Relaxed point defects in TlPb3HfNb3O13 (R3)

Each is one defect in a periodic cell, named by the atoms that it adds and removes. Nearby atoms may have rearranged, and its site needn't be the most stable one. Unless it was free, the lattice is the bulk crystal's, which may come from another functional.

One interstitial Nb atom (Hf4Nb13O52Pb12Tl4, charge +5), loosely relaxed in r2SCAN:
85
Lattice="0 8.8149 6.1092 7.6339 -4.4074 6.1092 7.6339 4.4074 -6.1092" pbc="T T T"
Pb 9.249 5.361 -2.811
O 5.303 3.025 -2.034
O 10.067 3.236 -1.967
O 7.672 7.088 -1.95
O 7.705 2.795 -0.561
O 6.195 5.288 -0.579
O 9.083 5.278 -0.448
Nb 5.95 3.458 -0.308
Tl 0.026 0.014 0.029
Tl 7.625 0.004 0.031
Nb 9.635 3.212 -0.042
Nb 13.316 3.301 0.019
Tl 3.83 6.57 0.04
Nb 7.73 6.653 -0.014
Nb 9.415 9.909 0.005
O 5.286 1.326 0.21
Tl 11.486 6.583 0.157
O 10.047 1.393 0.312
O 12.879 1.368 0.337
O 6.222 8.005 0.317
O 2.537 1.462 0.422
O 3.876 3.687 0.403
O 11.474 3.83 0.429
O 7.625 10.426 0.359
O 9.047 7.99 0.468
Nb 4.066 2.063 1.485
O 11.369 -0.434 1.819
O 3.906 -0.216 1.791
O 5.98 3.284 1.781
O 9.098 3.537 1.847
O 1.607 3.564 1.849
O 7.43 6.023 1.821
O 5.334 10.211 1.819
O 13.84 3.445 1.9
O 9.982 10.189 1.893
Pb 9.675 0.979 2.827
Pb 7.474 10.936 2.813
Hf 3.847 -2.039 2.942
Pb 13.309 1.244 2.886
Hf 7.508 4.285 2.938
Pb 5.895 7.608 2.883
Hf 0.076 4.371 2.979
Pb 11.202 4.37 3.011
Pb 9.691 7.958 3.008
Pb 3.685 4.73 3.29
Pb 6.163 0.853 3.411
O 3.846 2.175 3.428
O 7.675 8.813 3.55
O 11.406 2.196 3.576
O 10.026 -1.293 4.14
O 9.03 5.124 4.109
O 6.093 5.188 4.119
O 13.877 5.308 4.131
O 3.73 9.322 4.084
O 11.419 9.448 4.119
O 5.324 -1.321 4.17
O 7.507 2.657 4.175
O 1.538 5.156 4.197
O 5.264 7.372 5.474
O 10.033 7.438 5.55
O 7.632 -1.669 5.639
O 9.058 0.851 5.648
O 11.426 4.948 5.582
O 2.358 7.392 5.649
O 12.88 7.44 5.575
O 6.204 0.793 5.683
O 3.817 4.916 5.665
Nb 3.852 8.545 5.805
Nb 9.378 -1.028 5.946
Nb 9.476 5.617 5.926
Nb 11.566 8.795 5.943
Nb 13.264 5.396 5.98
Nb 7.728 2.282 6.104
Nb 5.703 5.371 6.061
O 7.632 6.025 6.402
O 6.22 3.574 6.521
O 9.06 3.59 6.456
O 9.905 5.705 7.939
O 5.347 5.927 7.919
O 7.628 1.735 8.003
Pb 9.563 3.464 8.903
Pb 7.559 6.472 8.931
Hf 11.412 6.627 9.005
Pb 5.84 3.107 9.143
O 7.648 4.36 9.666

One interstitial Nb atom (Hf4Nb13O52Pb12Tl4, charge +4, atomic moments summing to 0.8 μB), loosely relaxed in r2SCAN:
85
Lattice="0 8.8149 6.1092 7.6339 -4.4074 6.1092 7.6339 4.4074 -6.1092" pbc="T T T"
Pb 9.198 5.355 -2.844
O 5.299 3.034 -2.048
O 10.064 3.232 -1.972
O 7.636 7.093 -1.962
O 6.199 5.267 -0.559
O 7.694 2.799 -0.532
O 9.074 5.282 -0.469
Nb 5.899 3.435 -0.299
Nb 9.617 3.205 -0.051
Tl 0.033 0.006 0.027
Tl 7.624 0.01 0.01
Nb 13.329 3.333 -0.014
Tl 3.845 6.562 0.042
Nb 7.739 6.656 -0.019
Nb 9.427 9.95 0.004
Tl 11.491 6.58 0.073
O 5.3 1.305 0.158
O 10.047 1.396 0.312
O 12.888 1.361 0.331
O 6.22 8.011 0.314
O 11.485 3.825 0.396
O 9.048 7.996 0.446
O 7.62 10.431 0.366
O 2.591 1.468 0.504
O 3.932 3.66 0.488
Nb 4.181 2.018 1.67
O 11.357 -0.452 1.807
O 3.937 -0.216 1.844
O 6.022 3.244 1.82
O 9.12 3.571 1.84
O 1.541 3.671 1.842
O 7.439 6.033 1.819
O 5.328 10.203 1.835
O 13.815 3.447 1.893
O 9.971 10.173 1.908
Pb 7.47 10.929 2.818
Hf 3.847 -2.044 2.941
Pb 9.717 0.953 2.875
Pb 13.336 1.268 2.889
Hf 7.51 4.285 2.934
Pb 5.892 7.586 2.885
Pb 11.203 4.382 2.988
Pb 9.695 7.952 2.997
Pb 3.593 4.762 3.246
Pb 6.357 0.755 3.264
O 3.564 2.324 3.486
O 7.673 8.801 3.542
O 11.44 2.22 3.596
O 9.033 5.118 4.111
O 6.101 5.206 4.102
O 13.83 5.328 4.13
O 3.679 9.316 4.077
O 11.405 9.437 4.114
O 5.355 -1.376 4.155
O 10.055 -1.267 4.157
O 7.537 2.646 4.155
O 1.49 5.197 4.198
O 5.249 7.378 5.487
O 10.028 7.431 5.539
O 6.238 0.764 5.614
O 3.8 4.93 5.644
O 11.42 4.947 5.599
O 12.878 7.44 5.588
O 7.673 -1.692 5.674
O 9.092 0.836 5.661
O 2.38 7.41 5.713
Nb 3.886 8.616 5.825
Nb 9.471 5.627 5.923
Nb 11.583 8.815 5.946
Nb 9.432 -1.083 6.009
Nb 5.694 5.36 6.035
Nb 13.254 5.402 5.994
Nb 7.761 2.251 6.073
O 7.624 6.026 6.398
O 6.227 3.569 6.473
O 9.062 3.58 6.456
O 9.897 5.701 7.94
O 5.335 5.897 7.909
O 7.57 1.739 7.983
Pb 9.56 3.474 8.9
Pb 7.551 6.441 8.929
Hf 11.4 6.63 9.011
Hf 7.655 -0.009 9.095
Pb 5.825 3.108 9.104
O 7.637 4.326 9.675

One interstitial Tl atom (Hf4Nb12O52Pb12Tl5, charge +3), loosely relaxed in r2SCAN:
85
Lattice="0 8.8149 6.1092 7.6339 -4.4074 6.1092 7.6339 4.4074 -6.1092" pbc="T T T"
Tl 7.641 4.426 -5.944
Pb 5.819 5.633 -3.083
O 5.347 2.981 -1.976
O 9.97 3.06 -1.999
O 7.527 7.075 -1.992
O 7.634 2.746 -0.477
O 6.24 5.237 -0.477
O 9.178 5.26 -0.441
Tl 11.461 5.968 -0.327
Nb 3.855 0.172 -0.053
Nb 9.481 3.132 -0.11
Nb 5.694 3.464 -0.084
Nb 7.839 6.646 -0.085
Nb 5.676 9.77 -0.026
Tl 7.589 0.003 0.172
O 9.092 8.021 0.182
O 5.23 1.411 0.345
O 10.031 1.364 0.336
O 12.843 1.367 0.282
O 11.467 3.836 0.294
O 3.828 3.891 0.299
O 7.631 10.487 0.34
O 2.42 1.444 0.355
O 6.26 7.995 0.361
Tl 11.445 8.138 1.29
O 10.119 10 1.716
O 3.688 -0.497 1.824
O 11.358 -0.496 1.832
O 1.561 3.507 1.902
O 6.165 3.458 1.855
O 13.749 3.452 1.855
O 9.216 3.558 1.861
O 7.621 6.164 1.861
O 5.372 10.163 1.901
Pb 1.971 1.024 2.754
Pb 11.379 4.269 2.815
Pb 9.682 0.971 2.916
Pb 5.904 1.261 2.895
Hf 7.677 4.367 2.942
Pb 5.791 7.59 2.866
Pb 3.678 4.361 3.075
Pb 2.06 7.839 3.066
Pb 7.448 10.914 3.064
Pb 13.621 7.419 3.252
Pb 9.358 7.54 3.367
O 3.849 2.093 3.64
O 11.482 2.174 3.594
O 7.524 8.728 3.77
O 5.36 -1.474 4.082
O 10.015 -1.285 4.137
O 7.553 2.661 4.087
O 1.51 5.252 4.052
O 6.208 5.347 4.053
O 9.102 5.264 4.14
O 3.727 9.3 4.113
O 11.336 9.286 4.124
O 13.87 5.285 4.174
O 3.842 5.056 5.506
O 7.651 -1.645 5.64
O 6.074 0.817 5.591
O 9.973 7.4 5.633
O 12.886 7.415 5.62
O 2.317 7.509 5.561
O 5.269 7.512 5.645
O 8.993 0.832 5.694
O 11.447 4.944 5.725
Nb 1.788 5.716 5.931
Nb 5.747 5.671 5.893
Nb 5.808 -1.164 5.974
Nb 9.542 -0.983 6.004
Nb 11.542 8.771 5.994
Nb 7.532 2.313 6.051
Nb 9.523 5.494 6.102
Tl 11.391 2.215 6.156
O 6.171 3.629 6.329
O 8.98 3.586 6.395
O 7.629 6.044 6.464
O 7.462 1.692 7.946
O 5.259 5.665 7.908
O 9.924 5.685 8.017
Hf 7.637 -0.059 9.048
Pb 7.483 6.435 9.045
Hf 3.803 6.613 9.088
Hf 11.458 6.625 9.095
O 7.719 4.313 9.867

One interstitial Tl atom (Hf4Nb12O52Pb12Tl5, charge +1), loosely relaxed in r2SCAN:
85
Lattice="0 8.8149 6.1092 7.6339 -4.4074 6.1092 7.6339 4.4074 -6.1092" pbc="T T T"
Tl 7.629 4.401 -6.08
Pb 7.338 2.271 -3.105
O 5.318 2.992 -1.958
O 10.018 3.102 -2.019
O 7.493 7.11 -2.005
O 7.616 2.743 -0.52
O 9.055 5.236 -0.536
O 6.192 5.228 -0.442
Nb 7.746 6.585 -0.155
Nb 9.45 3.171 -0.147
Nb 5.647 3.427 -0.056
Tl 7.645 -0.005 0.034
Nb 11.579 0.064 -0.038
Tl 3.824 6.617 0.031
Tl 11.452 6.609 0.042
Nb 5.72 9.776 -0.032
O 10.01 1.402 0.335
O 11.466 3.808 0.268
O 9.022 7.995 0.274
O 7.662 10.462 0.341
O 2.409 1.389 0.353
O 5.235 1.384 0.365
O 12.879 1.387 0.395
O 3.818 3.833 0.355
O 6.221 7.986 0.379
O 9.148 3.627 1.785
O 10.023 10.083 1.788
O 3.737 -0.493 1.857
O 11.342 -0.46 1.896
O 6.182 3.48 1.866
O 13.734 3.459 1.862
O 1.515 3.611 1.86
O 7.589 6.206 1.859
O 5.376 10.219 1.905
Pb 11.351 3.904 2.66
Pb 9.163 8.035 2.657
Pb 2.056 0.91 2.939
Pb 13.499 1.159 2.913
Pb 5.811 1.332 2.928
Pb 3.578 4.36 2.933
Pb 5.695 7.588 2.942
Pb 9.64 0.814 3.012
Hf 7.681 4.447 2.958
Pb 2.108 7.935 3.004
O 11.503 1.892 3.638
O 3.816 2.195 3.586
O 7.353 8.931 3.641
Tl 11.461 6.609 3.778
O 5.365 -1.482 4.11
O 10.002 -1.306 4.143
O 7.566 2.716 4.095
O 1.498 5.183 4.099
O 6.224 5.38 4.1
O 3.756 9.314 4.143
O 9.141 5.162 4.18
O 13.842 5.319 4.178
O 11.366 9.328 4.175
O 6.202 0.818 5.59
O 9.085 0.821 5.589
O 3.824 4.972 5.578
O 2.372 7.463 5.585
O 5.244 7.452 5.648
O 7.644 -1.649 5.658
O 11.483 4.984 5.733
O 10.021 7.397 5.723
O 12.847 7.455 5.733
Nb 5.702 -0.987 5.956
Nb 7.802 2.196 5.963
Nb 5.646 5.437 5.95
Nb 1.845 5.664 5.965
Nb 9.486 -1.23 6.058
Nb 9.431 5.589 6.073
Nb 3.96 8.839 6.055
O 6.24 3.623 6.375
O 9.056 3.556 6.459
O 7.628 6.049 6.489
O 7.538 1.706 7.898
O 9.979 5.654 8.014
O 5.396 5.755 7.962
Pb 6.195 3.481 8.758
Pb 7.542 6.694 9.044
Hf 7.577 0.031 9.071
Hf 3.827 6.552 9.069
Hf 11.449 6.615 9.082
O 7.873 4.592 9.748

One interstitial Tl atom (Hf4Nb12O52Pb12Tl5, charge +2, atomic moments summing to 0.8 μB), loosely relaxed in r2SCAN:
85
Lattice="0 8.8149 6.1092 7.6339 -4.4074 6.1092 7.6339 4.4074 -6.1092" pbc="T T T"
Tl 7.647 4.439 -5.963
O 5.35 2.976 -1.981
O 9.992 3.077 -1.977
O 7.541 7.067 -1.979
O 7.631 2.728 -0.484
O 6.213 5.238 -0.469
O 9.093 5.214 -0.395
Nb 3.864 0.142 -0.065
Nb 9.474 3.144 -0.11
Nb 5.679 3.461 -0.094
Nb 7.819 6.64 -0.065
Tl 7.581 0.002 0.164
O 9.09 8.004 0.213
O 12.869 1.339 0.302
O 2.418 1.422 0.34
O 5.236 1.395 0.346
O 10.026 1.354 0.341
O 11.475 3.8 0.312
O 3.825 3.87 0.309
O 7.631 10.475 0.321
O 6.247 7.99 0.374
Tl 11.442 8.077 1.422
O 10.073 10.075 1.742
O 3.704 -0.492 1.821
O 11.362 -0.485 1.845
O 6.189 3.449 1.842
O 13.753 3.437 1.879
O 1.563 3.499 1.895
O 9.218 3.53 1.884
O 7.596 6.165 1.887
O 5.375 10.166 1.898
Pb 1.964 1.054 2.69
Pb 5.89 1.276 2.821
Pb 11.383 4.291 2.784
Pb 9.681 1 2.888
Pb 5.758 7.592 2.883
Pb 13.451 1.239 2.999
Pb 3.654 4.393 2.993
Hf 7.676 4.365 2.953
Pb 7.446 10.936 3.046
Pb 2.081 7.85 3.06
Pb 13.69 7.437 3.271
O 3.847 2.148 3.415
Pb 9.299 7.557 3.4
O 11.483 2.189 3.574
O 7.452 8.777 3.781
O 5.352 -1.466 4.109
O 10.017 -1.296 4.132
O 7.543 2.669 4.104
O 1.525 5.216 4.068
O 6.211 5.327 4.076
O 9.113 5.251 4.142
O 3.743 9.302 4.107
O 11.338 9.296 4.132
O 13.867 5.265 4.173
O 6.154 0.785 5.63
Tl 3.796 1.637 5.646
O 3.845 5.022 5.564
O 12.878 7.402 5.632
O 2.34 7.486 5.551
O 5.259 7.491 5.628
O 7.651 -1.659 5.659
O 9.012 0.827 5.684
O 11.447 4.93 5.721
O 9.977 7.391 5.655
Nb 5.714 5.628 5.916
Nb 5.766 -1.117 5.988
Nb 9.502 -1.004 5.977
Nb 1.799 5.693 5.962
Nb 11.554 8.792 6
Tl 11.392 2.211 6.133
Nb 7.549 2.303 6.059
Nb 13.297 5.361 6.073
Nb 9.508 5.496 6.102
O 6.187 3.619 6.368
O 9.002 3.572 6.409
O 7.635 6.028 6.464
O 5.308 5.741 7.934
O 7.505 1.682 7.961
O 9.942 5.676 8.017
Pb 7.476 6.476 9.031
Hf 7.648 -0.066 9.064
Hf 3.806 6.621 9.087
Hf 11.462 6.628 9.083
O 7.784 4.379 9.87

One interstitial Pb atom (Hf4Nb12O52Pb13Tl4, charge +4), loosely relaxed in r2SCAN:
85
Lattice="0 8.8149 6.1092 7.6339 -4.4074 6.1092 7.6339 4.4074 -6.1092" pbc="T T T"
Tl 7.615 4.43 -5.934
O 5.341 2.98 -2.04
O 9.953 3.074 -2.003
O 7.562 7.097 -2.04
O 7.659 2.77 -0.513
O 6.047 5.26 -0.519
Tl 3.846 5.864 -0.477
O 8.988 5.263 -0.435
Nb 5.815 3.174 -0.151
Nb 11.497 0.21 -0.06
Nb 9.572 3.477 -0.098
Nb 7.486 6.708 -0.087
Tl 11.416 6.649 0.035
Tl 7.654 0.038 0.184
O 11.466 3.934 0.233
O 6.142 8.038 0.202
O 2.41 1.39 0.34
O 5.217 1.38 0.277
O 12.878 1.45 0.335
O 3.84 3.852 0.304
O 8.97 8.018 0.266
O 7.642 10.491 0.343
O 10.073 1.474 0.354
Pb 3.814 8.208 1.163
O 5.149 9.983 1.727
O 3.745 -0.457 1.839
O 11.342 -0.473 1.811
O 6.111 3.497 1.839
O 13.786 3.5 1.84
O 7.491 6.144 1.823
O 9.16 3.51 1.86
O 1.578 3.575 1.855
O 9.918 10.129 1.897
Pb 9.585 1.112 2.713
Pb 13.565 1.279 2.839
Pb 3.807 4.323 2.791
Pb 2.063 1.063 2.895
Hf 7.627 4.389 2.917
Pb 5.825 1.243 3.015
Pb 9.736 7.855 3.04
Pb 11.406 4.455 3.118
Pb 7.783 10.962 3.071
Pb 6.053 7.541 3.246
Pb 1.72 7.578 3.374
O 3.875 2.236 3.579
O 11.51 2.161 3.622
O 7.826 8.791 3.797
O 9.139 5.298 4.028
O 13.804 5.346 4.041
O 5.356 -1.388 4.112
O 9.972 -1.344 4.107
O 7.561 2.699 4.107
O 1.441 5.309 4.143
O 3.719 9.313 4.123
O 11.393 9.321 4.102
O 6.224 5.313 4.15
O 11.46 5.04 5.463
O 7.636 -1.637 5.619
O 6.281 0.854 5.617
O 2.356 7.422 5.632
O 5.265 7.436 5.625
O 9.98 7.537 5.555
O 9.24 0.893 5.672
O 3.819 4.962 5.709
O 12.924 7.535 5.655
Nb 13.472 5.735 5.906
Nb 9.421 5.764 5.891
Nb 9.478 -1.263 5.996
Nb 5.718 -0.915 6
Nb 7.858 2.278 6.014
Nb 3.872 8.735 5.978
Nb 1.925 5.444 6.073
Nb 5.705 5.399 6.058
O 9.144 3.634 6.28
O 7.63 6.116 6.424
O 6.297 3.622 6.451
O 10.103 5.589 7.804
O 7.631 1.784 7.952
O 5.371 5.763 7.993
Hf 7.677 -0.007 9.034
Pb 5.794 3.241 8.957
Hf 11.44 6.643 9.076
Hf 3.843 6.651 9.081
Pb 7.47 6.535 9.16
O 7.525 4.355 9.888

One interstitial Pb atom (Hf4Nb12O52Pb13Tl4, charge +2), loosely relaxed in r2SCAN:
85
Lattice="0 8.8149 6.1092 7.6339 -4.4074 6.1092 7.6339 4.4074 -6.1092" pbc="T T T"
Pb 5.874 5.58 -3.167
Pb 7.361 2.262 -3.106
O 5.321 2.989 -1.972
O 10.007 3.072 -2.043
O 7.472 7.125 -2.022
O 9.057 5.228 -0.573
O 7.616 2.742 -0.544
O 6.185 5.229 -0.494
Nb 9.439 3.188 -0.179
Nb 7.744 6.576 -0.179
Nb 5.642 3.429 -0.063
Nb 11.559 0.118 -0.01
Tl 11.454 6.61 0.011
Nb 5.773 9.767 -0.002
O 11.469 3.802 0.23
O 9.011 7.995 0.233
O 2.411 1.388 0.348
O 5.234 1.387 0.349
O 10.012 1.403 0.314
O 3.815 3.835 0.346
O 7.661 10.46 0.317
O 12.89 1.392 0.375
O 6.222 7.974 0.366
O 3.739 -0.523 1.833
O 6.203 3.497 1.84
O 13.735 3.476 1.825
O 1.49 3.615 1.841
O 9.168 3.624 1.764
O 7.598 6.195 1.821
O 10.01 10.065 1.764
O 11.333 -0.467 1.88
O 5.372 10.219 1.892
Pb 11.366 3.935 2.601
Pb 9.182 8.007 2.599
Pb 2.076 0.907 2.902
Pb 5.816 1.344 2.903
Pb 3.571 4.358 2.903
Hf 7.71 4.456 2.947
Pb 5.697 7.575 2.945
Pb 7.53 -2.12 2.962
Pb 9.624 0.831 3.003
Pb 2.108 7.911 3.005
O 11.493 1.945 3.577
O 3.821 2.199 3.574
O 7.4 8.901 3.58
Pb 11.46 6.611 3.977
O 5.358 -1.51 4.093
O 10.001 -1.305 4.133
O 7.587 2.721 4.069
O 1.478 5.205 4.074
O 9.188 5.197 4.148
O 6.244 5.383 4.083
O 3.748 9.31 4.132
O 11.363 9.268 4.147
O 13.792 5.345 4.151
O 6.204 0.825 5.541
O 3.814 4.972 5.537
O 7.646 -1.653 5.616
O 9.084 0.822 5.571
O 2.366 7.464 5.558
O 5.245 7.452 5.613
O 11.495 5.007 5.698
O 10.034 7.371 5.685
O 12.82 7.454 5.702
Nb 5.708 -0.982 5.93
Nb 7.789 2.181 5.935
Nb 5.636 5.443 5.925
Nb 1.865 5.663 5.935
Nb 3.962 8.842 6.048
Nb 9.486 -1.231 6.051
Tl 11.453 2.232 6.113
Nb 9.395 5.548 6.103
Tl 7.66 8.799 6.11
Tl 15.243 8.799 6.108
O 6.243 3.628 6.341
O 9.056 3.556 6.423
O 7.616 6.051 6.473
O 7.524 1.721 7.873
O 5.377 5.741 7.928
O 9.978 5.654 8
Pb 6.156 3.481 8.705
Hf 7.554 0.049 9.058
Hf 3.821 6.522 9.056
Hf 11.448 6.613 9.085
O 7.836 4.559 9.69

One interstitial Pb atom (Hf4Nb12O52Pb13Tl4, charge +3, atomic moments summing to 0.8 μB), loosely relaxed in r2SCAN:
85
Lattice="0 8.8149 6.1092 7.6339 -4.4074 6.1092 7.6339 4.4074 -6.1092" pbc="T T T"
Tl 7.61 4.434 -5.937
O 5.342 3.006 -2.033
O 9.953 3.076 -2.013
O 7.553 7.103 -2.026
O 7.658 2.756 -0.512
O 6.141 5.223 -0.494
O 9.012 5.263 -0.438
Nb 11.499 0.197 -0.077
Nb 5.796 3.2 -0.148
Nb 9.561 3.466 -0.106
Nb 7.482 6.687 -0.082
Tl 11.413 6.637 0.018
Tl 7.657 0.045 0.186
O 11.463 3.91 0.235
O 6.156 8.033 0.243
O 2.401 1.381 0.329
O 5.234 1.367 0.274
O 12.88 1.435 0.327
O 10.067 1.456 0.336
O 3.84 3.824 0.289
O 8.989 8.012 0.27
O 7.647 10.486 0.323
Pb 3.826 8.214 1.292
O 5.195 10.082 1.745
O 11.353 -0.46 1.803
O 3.75 -0.445 1.839
O 9.146 3.499 1.849
O 13.797 3.489 1.832
O 7.529 6.145 1.842
O 6.11 3.493 1.851
O 1.578 3.559 1.864
O 9.923 10.129 1.893
Pb 9.595 1.118 2.689
Pb 3.808 4.326 2.748
Pb 13.55 1.274 2.809
Pb 2.066 1.077 2.875
Hf 7.636 4.384 2.926
Pb 5.824 1.253 3.005
Pb 9.742 7.856 3.037
Pb 11.417 4.445 3.122
Pb 7.77 10.974 3.073
Pb 6.101 7.539 3.265
Pb 1.669 7.576 3.385
O 11.513 2.16 3.477
O 3.875 2.243 3.56
O 7.861 8.82 3.813
O 9.151 5.263 4.044
O 5.354 -1.39 4.106
O 9.974 -1.324 4.108
O 7.557 2.704 4.12
O 1.443 5.299 4.137
O 6.224 5.311 4.146
O 13.793 5.319 4.05
O 3.734 9.325 4.112
O 11.394 9.326 4.09
O 11.465 5.01 5.516
O 9.993 7.516 5.542
O 7.634 -1.65 5.613
O 6.245 0.857 5.619
Tl 11.469 1.555 5.618
O 2.366 7.418 5.636
O 5.26 7.433 5.629
O 12.916 7.524 5.629
O 9.132 0.842 5.685
O 3.82 4.955 5.701
Nb 9.438 5.741 5.914
Nb 13.462 5.719 5.924
Nb 9.488 -1.244 5.989
Nb 5.72 -0.921 5.994
Nb 7.847 2.266 6.025
Nb 3.873 8.752 5.97
Nb 1.925 5.431 6.069
Nb 5.704 5.397 6.054
O 9.141 3.616 6.319
O 7.632 6.103 6.411
O 6.278 3.619 6.463
O 10.076 5.666 7.828
O 7.604 1.784 7.972
O 5.368 5.77 7.987
Hf 7.669 -0.014 9.04
Pb 5.768 3.243 8.964
Hf 3.839 6.66 9.068
Hf 11.446 6.669 9.076
Pb 7.473 6.546 9.155
O 7.475 4.385 9.891

O in place of one Hf atom (Hf3Nb12O53Pb12Tl4, charge -2), loosely relaxed in r2SCAN:
84
Lattice="0 8.8149 6.1092 7.6339 -4.4074 6.1092 7.6339 4.4074 -6.1092" pbc="T T T"
O 9.981 3.1 -2.006
O 7.56 7.14 -2.05
O 5.358 2.915 -1.926
O 9.073 5.27 -0.686
O 7.645 2.809 -0.271
O 6.232 5.251 -0.28
Nb 7.755 6.597 -0.262
Nb 9.522 3.21 -0.154
Nb 5.703 9.776 -0.064
Tl 7.652 0.009 0.05
Nb 5.656 3.41 0.001
Tl 7.631 13.218 0
Tl 3.796 6.581 0.092
Tl 11.414 6.557 0.097
O 5.248 1.313 0.249
O 3.776 3.901 0.16
O 2.411 1.403 0.312
O 11.433 3.843 0.335
O 12.847 1.387 0.423
O 10.018 1.467 0.417
O 6.256 7.973 0.357
O 9.002 7.963 0.373
O 7.643 10.457 0.399
O 9.27 4.173 1.743
O 1.54 3.588 1.843
O 3.707 -0.477 1.865
O 5.676 3.28 1.915
O 13.772 3.481 1.878
O 7.896 6.124 1.869
O 9.967 10.072 1.872
O 5.38 10.199 1.893
O 11.474 -0.379 1.985
O 7.958 4.663 2.105
Pb 13.254 1.245 2.796
Pb 2.027 0.969 2.932
Pb 9.577 7.738 2.858
Pb 7.416 10.888 2.91
Pb 5.807 1.282 2.956
Pb 3.834 4.294 2.979
Pb 5.845 7.463 2.977
Pb 9.596 0.923 3.062
Pb 11.32 4.451 3.084
O 11.367 2.225 3.647
O 7.632 8.706 3.595
O 3.799 2.129 3.728
O 7.566 2.479 4.034
O 5.315 -1.467 4.148
O 9.948 -1.318 4.083
O 5.973 5.376 4.062
O 9.468 5.507 4.132
O 3.706 9.282 4.117
O 1.453 5.17 4.169
O 13.847 5.328 4.152
O 11.371 9.361 4.208
O 9.074 0.831 5.619
O 2.359 7.412 5.632
O 7.619 -1.642 5.66
O 6.16 0.812 5.685
O 3.787 4.901 5.683
O 11.505 4.916 5.718
O 5.234 7.43 5.655
O 12.85 7.435 5.698
Nb 7.728 2.239 5.856
Nb 5.669 5.379 5.894
O 10.001 7.51 5.915
Nb 9.482 -1.204 6.022
Nb 5.658 -1.014 6.026
Nb 1.854 5.599 6.014
Nb 9.462 5.59 5.981
Nb 3.94 8.808 6.02
Nb 11.539 8.774 6.035
O 9.039 3.612 6.35
O 6.215 3.574 6.389
O 7.614 6.025 6.394
O 7.557 1.78 7.946
O 10.004 5.648 7.994
O 5.364 5.761 7.974
Pb 5.907 3.174 8.909
Hf 7.65 0.065 9.006
Pb 9.643 3.526 8.994
Hf 3.831 6.563 9.038
Pb 7.419 6.552 8.967
Hf 11.46 6.62 9.107
O 7.657 4.411 9.663

O in place of one Hf atom (Hf3Nb12O53Pb12Tl4, charge -4), loosely relaxed in r2SCAN:
84
Lattice="0 8.8149 6.1092 7.6339 -4.4074 6.1092 7.6339 4.4074 -6.1092" pbc="T T T"
Tl 7.616 4.407 -6.026
O 5.371 3.086 -2.02
O 7.597 7.164 -2.017
O 10.064 3.09 -1.936
O 6.208 5.323 -0.712
O 7.622 2.753 -0.386
O 9.046 5.211 -0.363
Nb 7.708 6.586 -0.104
Nb 9.479 3.214 -0.044
Nb 13.289 3.342 -0.026
Nb 5.679 3.416 -0.039
O 9.1 8.04 0.046
Tl 7.579 0.025 0.131
O 5.222 1.39 0.126
Tl 3.79 6.609 0.116
Tl 11.403 6.629 0.137
O 6.173 8.011 0.194
O 10.012 1.344 0.259
O 12.845 1.398 0.284
O 3.84 3.871 0.28
O 11.486 3.861 0.279
O 2.408 1.401 0.411
O 7.667 10.436 0.374
O 6.274 4.44 1.596
O 11.447 -0.46 1.838
O 13.841 3.526 1.845
O 7.704 6.634 1.819
O 10.014 10.194 1.793
O 3.726 -0.433 1.882
O 9.463 3.37 1.898
O 1.63 3.504 1.946
O 5.416 10.221 1.873
O 5.807 3.107 2.007
Pb 2.035 0.997 2.884
Pb 9.566 1.239 2.85
Pb 5.89 7.455 2.914
Pb 3.75 4.246 2.964
Pb 11.195 4.386 2.953
Pb 7.444 10.896 2.968
Pb 13.412 1.228 3.074
Pb 9.47 7.618 3.055
Pb 2.063 7.791 3.128
Pb 5.798 0.992 3.247
O 11.464 2.234 3.721
O 3.798 2.086 3.771
O 7.591 8.772 3.76
O 7.69 2.303 4.047
O 1.559 5.383 4.022
O 5.391 -1.39 4.097
O 9.364 5.442 4.069
O 13.917 5.392 4.129
O 6.113 5.538 4.142
O 3.684 9.321 4.101
O 11.447 9.319 4.105
O 10.029 -1.356 4.162
O 2.359 7.47 5.535
O 6.142 0.811 5.606
O 3.826 4.931 5.643
O 12.888 7.449 5.603
O 7.659 -1.665 5.676
O 11.486 4.972 5.677
O 9.983 7.497 5.655
O 9.102 0.792 5.83
O 5.221 7.47 5.755
Nb 7.74 2.233 5.917
Nb 5.689 5.409 5.931
Nb 9.485 -1.172 5.995
Nb 13.316 5.418 6.007
Nb 1.862 5.556 6.028
Nb 9.476 5.579 5.969
Nb 3.917 8.84 6.024
Nb 11.52 8.792 5.996
O 6.241 3.572 6.307
O 9.061 3.606 6.258
O 7.653 6.022 6.465
O 7.515 1.743 7.92
O 10.021 5.752 7.919
O 5.413 5.796 7.981
Pb 5.887 3.108 9.046
Pb 7.494 6.475 8.957
Hf 7.72 0.039 9.057
Hf 3.85 6.59 9.081
Hf 11.472 6.643 9.065
O 7.673 4.341 9.753
